Relaxed structures: Si0.875Ge0.125/Si0.5625Ge0.4375 on Si(001)

Each layer is strained to the substrate's lattice, and an alloy is one quasirandom cell.

A superlattice of the two layers (Ge24Si72), relaxed in r2SCAN:
96
Lattice="7.682 0 0 0 7.682 0 0 0 33.1698" pbc="T T T"
Si 3.84 0.018 0.708
Si 3.849 3.824 0.686
Si 7.675 3.851 0.66
Si 0.001 7.672 0.683
Si 1.914 3.843 2.021
Si 5.769 3.847 2.045
Si 1.914 7.679 2.051
Si 5.769 7.675 2.053
Si 1.891 1.93 3.381
Si 5.791 1.922 3.397
Si 1.922 5.751 3.403
Si 5.76 5.759 3.421
Si 0.01 1.926 4.774
Ge 3.832 1.925 4.766
Si 0.007 5.754 4.769
Si 3.835 5.754 4.78
Si 0.006 3.843 6.142
Si 0.031 7.678 6.118
Si 3.811 7.662 6.144
Si 3.836 3.858 6.167
Ge 5.769 0.016 7.499
Si 1.914 3.848 7.522
Si 5.769 3.824 7.5
Si 1.914 7.674 7.522
Si 1.897 1.922 8.87
Si 5.786 1.946 8.89
Ge 5.765 5.732 8.921
Si 1.917 5.759 8.899
Si 0.006 1.928 10.264
Ge 3.837 1.928 10.266
Si 0.029 5.755 10.289
Si 3.812 5.755 10.291
Si 0.004 0.001 11.623
Si 0.012 3.84 11.646
Si 3.838 7.663 11.65
Si 3.83 3.861 11.672
Si 1.913 3.844 13.031
Si 5.769 3.848 13.007
Si 1.913 7.68 12.995
Si 5.769 7.676 12.99
Si 5.783 1.914 14.349
Si 1.899 1.906 14.358
Si 1.914 5.777 14.38
Si 5.768 5.769 14.371
Si 0 1.892 15.727
Ge 3.841 1.891 15.738
Si 3.845 5.791 15.729
Si 7.678 5.789 15.738
Si 7.677 0.003 17.119
Ge 0.017 3.837 17.11
Ge 3.823 3.873 17.14
Si 3.846 7.653 17.146
Si 5.769 0 18.503
Si 1.911 3.865 18.539
Si 1.913 7.658 18.48
Ge 5.77 3.838 18.577
Ge 1.921 1.904 19.896
Si 5.762 1.87 19.93
Si 1.891 5.779 19.884
Si 5.791 5.808 19.907
Si 3.857 1.881 21.296
Si 7.667 1.882 21.295
Si 0.002 5.8 21.276
Ge 3.839 5.802 21.273
Ge 7.673 3.846 22.648
Si 3.821 0.022 22.704
Ge 3.85 3.818 22.676
Si 0.02 7.677 22.677
Ge 5.768 0.005 24.085
Ge 5.77 3.836 24.146
Ge 1.913 3.858 24.113
Si 1.913 7.665 24.057
Ge 1.889 1.872 25.503
Si 5.789 1.901 25.532
Si 1.92 5.807 25.474
Si 5.762 5.781 25.502
Ge 3.858 1.881 26.922
Si 7.664 1.882 26.921
Ge 0.004 5.806 26.89
Ge 3.836 5.806 26.89
Si 7.674 0.022 28.335
Ge 0.022 3.821 28.293
Ge 3.816 3.851 28.322
Si 3.847 7.675 28.361
Si 5.768 0.003 29.717
Ge 5.769 3.839 29.749
Si 1.91 3.858 29.725
Si 1.912 7.669 29.69
Ge 1.92 1.914 31.107
Si 5.762 1.888 31.124
Si 1.892 5.771 31.071
Si 5.789 5.794 31.099
Si 3.863 1.911 32.501
Si 7.66 1.911 32.499
Si 0.004 5.772 32.468
Ge 3.837 5.771 32.467
